Relaxed structures from a DFT study of COOH adsorbed on Ru/Si-terminated CsCl-type RuSi(110)

They can include metastable forms and reference structures, such as a clean host or a free molecule. Learned potentials proposed many of the starting structures, and made any amorphous part.

A slab (CHO2Ru32Si32), relaxed in rev-vdW-DF2 with the first 32 atoms held:
68
Lattice="10.1525 0 0 -3.3842 9.5719 0 0 0 22.5" pbc="T T F"
Ru 0.846 1.196 6
Si 3.384 1.196 6
Ru 5.922 1.196 6
Si 8.46 1.196 6
Si 0 3.59 6
Ru 2.538 3.59 6
Si 5.076 3.59 6
Ru 7.614 3.59 6
Ru -0.846 5.982 6
Si 1.692 5.982 6
Ru 4.23 5.982 6
Si 6.768 5.982 6
Si -1.692 8.375 6
Ru 0.846 8.375 6
Si 3.384 8.375 6
Ru 5.922 8.375 6
Si 0 0 8.072
Ru 2.538 0 8.072
Si 5.076 0 8.072
Ru 7.614 0 8.072
Ru -0.846 2.393 8.072
Si 1.692 2.393 8.072
Ru 4.23 2.393 8.072
Si 6.768 2.393 8.072
Si -1.692 4.786 8.072
Ru 0.846 4.786 8.072
Si 3.384 4.786 8.072
Ru 5.922 4.786 8.072
Ru -2.538 7.179 8.072
Si 0 7.179 8.072
Ru 2.538 7.179 8.072
Si 5.076 7.179 8.072
Ru 0.844 1.208 10.085
Ru 5.922 1.202 10.091
Ru 2.517 3.61 10.11
Ru 7.626 3.592 10.085
Ru -0.819 5.969 10.11
Ru 4.21 6.009 10.119
Ru 0.877 8.365 10.119
Ru 5.928 8.376 10.091
Si 3.38 1.198 10.179
Si 8.454 1.188 10.174
Si -0.015 3.568 10.202
Si 5.082 3.579 10.182
Si 1.68 5.965 10.207
Si 6.771 5.98 10.179
Si -1.704 8.377 10.183
Si 3.401 8.398 10.159
Ru 2.515 0.025 12.118
Ru 9.273 2.347 12.129
Ru 4.221 2.371 12.127
Ru 5.953 4.773 12.118
Ru 7.599 7.162 12.128
Ru 4.209 9.541 12.122
Ru 0.848 4.785 12.208
Si 3.465 4.755 12.191
Si -0.055 7.245 12.191
Si 1.672 2.397 12.269
Si 6.741 2.374 12.281
Si -1.68 4.769 12.268
Ru 2.48 7.098 12.255
Si 5.058 7.156 12.293
Si 1.678 9.546 12.292
Si 6.76 9.54 12.282
C 2.017 6.448 14.158
O 1.301 5.428 14.31
H 2.976 7.812 15.029
O 2.429 7.044 15.288

A slab (CHO2Ru32Si32), relaxed in rev-vdW-DF2 with the first 32 atoms held:
68
Lattice="10.1525 0 0 -3.3842 9.5719 0 0 0 22.5" pbc="T T F"
Ru 0.846 1.196 6
Si 3.384 1.196 6
Ru 5.922 1.196 6
Si 8.46 1.196 6
Si 0 3.59 6
Ru 2.538 3.59 6
Si 5.076 3.59 6
Ru 7.614 3.59 6
Ru -0.846 5.982 6
Si 1.692 5.982 6
Ru 4.23 5.982 6
Si 6.768 5.982 6
Si -1.692 8.375 6
Ru 0.846 8.375 6
Si 3.384 8.375 6
Ru 5.922 8.375 6
Si 0 0 8.072
Ru 2.538 0 8.072
Si 5.076 0 8.072
Ru 7.614 0 8.072
Ru -0.846 2.393 8.072
Si 1.692 2.393 8.072
Ru 4.23 2.393 8.072
Si 6.768 2.393 8.072
Si -1.692 4.786 8.072
Ru 0.846 4.786 8.072
Si 3.384 4.786 8.072
Ru 5.922 4.786 8.072
Ru -2.538 7.179 8.072
Si 0 7.179 8.072
Ru 2.538 7.179 8.072
Si 5.076 7.179 8.072
Ru 0.846 1.204 10.098
Ru 5.914 1.194 10.085
Ru 2.536 3.595 10.085
Ru 7.614 3.572 10.054
Ru -0.865 6.024 10.088
Ru 4.239 5.991 10.094
Ru 0.859 8.377 10.097
Ru 5.968 8.354 10.117
Si 3.387 1.197 10.18
Si 8.46 1.202 10.175
Si -0.024 3.602 10.195
Si 5.077 3.581 10.173
Si 1.694 5.981 10.18
Si 6.781 5.952 10.202
Si -1.68 8.4 10.171
Si 3.383 8.376 10.184
Ru 7.609 0.016 12.111
Ru 4.215 2.392 12.121
Ru 9.294 2.394 12.144
Ru 5.938 4.74 12.113
Ru 0.815 4.795 12.12
Ru 2.55 7.168 12.135
Ru -0.837 9.561 12.122
Si 0.002 7.161 12.208
Si 5.062 7.191 12.241
Si 5.089 0.015 12.27
Si 1.684 2.398 12.259
Si 6.776 2.403 12.283
Si 3.377 4.783 12.277
Ru 7.579 7.148 12.26
Si 6.762 9.568 12.265
Si 8.472 4.722 12.659
C -2.254 6.54 14.168
O -1.864 5.322 14.393
H -2.695 8.141 15.033
O -2.425 7.235 15.286

A slab (CHO2Ru32Si32), relaxed in rev-vdW-DF2 with the first 32 atoms held:
68
Lattice="10.1525 0 0 -3.3842 9.5719 0 0 0 22.5" pbc="T T F"
Ru 0.846 1.196 6
Si 3.384 1.196 6
Ru 5.922 1.196 6
Si 8.46 1.196 6
Si 0 3.59 6
Ru 2.538 3.59 6
Si 5.076 3.59 6
Ru 7.614 3.59 6
Ru -0.846 5.982 6
Si 1.692 5.982 6
Ru 4.23 5.982 6
Si 6.768 5.982 6
Si -1.692 8.375 6
Ru 0.846 8.375 6
Si 3.384 8.375 6
Ru 5.922 8.375 6
Si 0 0 8.072
Ru 2.538 0 8.072
Si 5.076 0 8.072
Ru 7.614 0 8.072
Ru -0.846 2.393 8.072
Si 1.692 2.393 8.072
Ru 4.23 2.393 8.072
Si 6.768 2.393 8.072
Si -1.692 4.786 8.072
Ru 0.846 4.786 8.072
Si 3.384 4.786 8.072
Ru 5.922 4.786 8.072
Ru -2.538 7.179 8.072
Si 0 7.179 8.072
Ru 2.538 7.179 8.072
Si 5.076 7.179 8.072
Ru 0.865 1.155 10.088
Ru 5.914 1.188 10.094
Ru 2.539 3.607 10.054
Ru 7.617 3.584 10.085
Ru -0.846 5.975 10.098
Ru 4.239 5.984 10.085
Ru 0.8 8.398 10.118
Ru 5.909 8.374 10.098
Si 3.372 1.227 10.203
Si 8.459 1.198 10.181
Si 0.025 3.577 10.195
Si 5.076 3.598 10.173
Si 1.693 5.977 10.175
Si 6.766 5.982 10.18
Si -1.705 8.351 10.171
Si 3.386 8.375 10.183
Ru 7.602 0.011 12.135
Ru -0.815 2.385 12.121
Ru 4.215 2.439 12.113
Ru 0.859 4.784 12.144
Ru 5.938 4.788 12.121
Ru 2.544 7.163 12.111
Ru 7.606 7.191 12.123
Si -0.002 0.018 12.209
Si 1.706 9.56 12.242
Ru 2.573 0.031 12.261
Si 6.776 2.396 12.276
Si -1.684 4.781 12.259
Si 3.376 4.776 12.283
Si 0.007 7.183 12.266
Si 5.064 7.164 12.27
Si 1.68 2.457 12.663
C 2.259 0.638 14.17
O 1.865 1.854 14.397
H -0.667 8.613 15.031
O -0.944 9.516 15.287

A slab (CHO2Ru32Si32), relaxed in rev-vdW-DF2 with the first 32 atoms held:
68
Lattice="10.1525 0 0 -3.3842 9.5719 0 0 0 22.5" pbc="T T F"
Ru 0.846 1.196 6
Si 3.384 1.196 6
Ru 5.922 1.196 6
Si 8.46 1.196 6
Si 0 3.59 6
Ru 2.538 3.59 6
Si 5.076 3.59 6
Ru 7.614 3.59 6
Ru -0.846 5.982 6
Si 1.692 5.982 6
Ru 4.23 5.982 6
Si 6.768 5.982 6
Si -1.692 8.375 6
Ru 0.846 8.375 6
Si 3.384 8.375 6
Ru 5.922 8.375 6
Si 0 0 8.072
Ru 2.538 0 8.072
Si 5.076 0 8.072
Ru 7.614 0 8.072
Ru -0.846 2.393 8.072
Si 1.692 2.393 8.072
Ru 4.23 2.393 8.072
Si 6.768 2.393 8.072
Si -1.692 4.786 8.072
Ru 0.846 4.786 8.072
Si 3.384 4.786 8.072
Ru 5.922 4.786 8.072
Ru -2.538 7.179 8.072
Si 0 7.179 8.072
Ru 2.538 7.179 8.072
Si 5.076 7.179 8.072
Ru 0.847 1.201 10.092
Ru 5.921 1.207 10.085
Ru 2.549 3.592 10.085
Ru 7.603 3.606 10.105
Ru -0.864 6.007 10.113
Ru 4.249 5.977 10.105
Ru 0.85 8.378 10.092
Ru 5.951 8.367 10.113
Si 3.38 1.19 10.174
Si 8.46 1.198 10.179
Si 0.004 3.582 10.184
Si 5.07 3.58 10.206
Si 1.694 5.983 10.179
Si 6.756 5.965 10.202
Si -1.679 8.395 10.177
Si 3.375 8.377 10.184
Ru 7.601 0.02 12.117
Ru 4.203 2.354 12.128
Ru 9.296 2.377 12.13
Ru 0.87 4.78 12.117
Ru 2.526 7.164 12.13
Ru -0.856 9.558 12.125
Si -1.632 4.77 12.208
Ru 5.912 4.772 12.182
Ru 7.569 7.115 12.233
Si 5.041 7.23 12.208
Si 1.67 2.384 12.274
Si 6.75 2.388 12.263
Si 3.386 4.767 12.263
Si -0.016 7.16 12.284
Si 1.691 9.548 12.274
Si 6.756 9.551 12.284
C 7.292 6.718 14.267
O 6.466 5.546 14.409
O -2.479 7.259 15.268
H 6.333 5.355 15.367
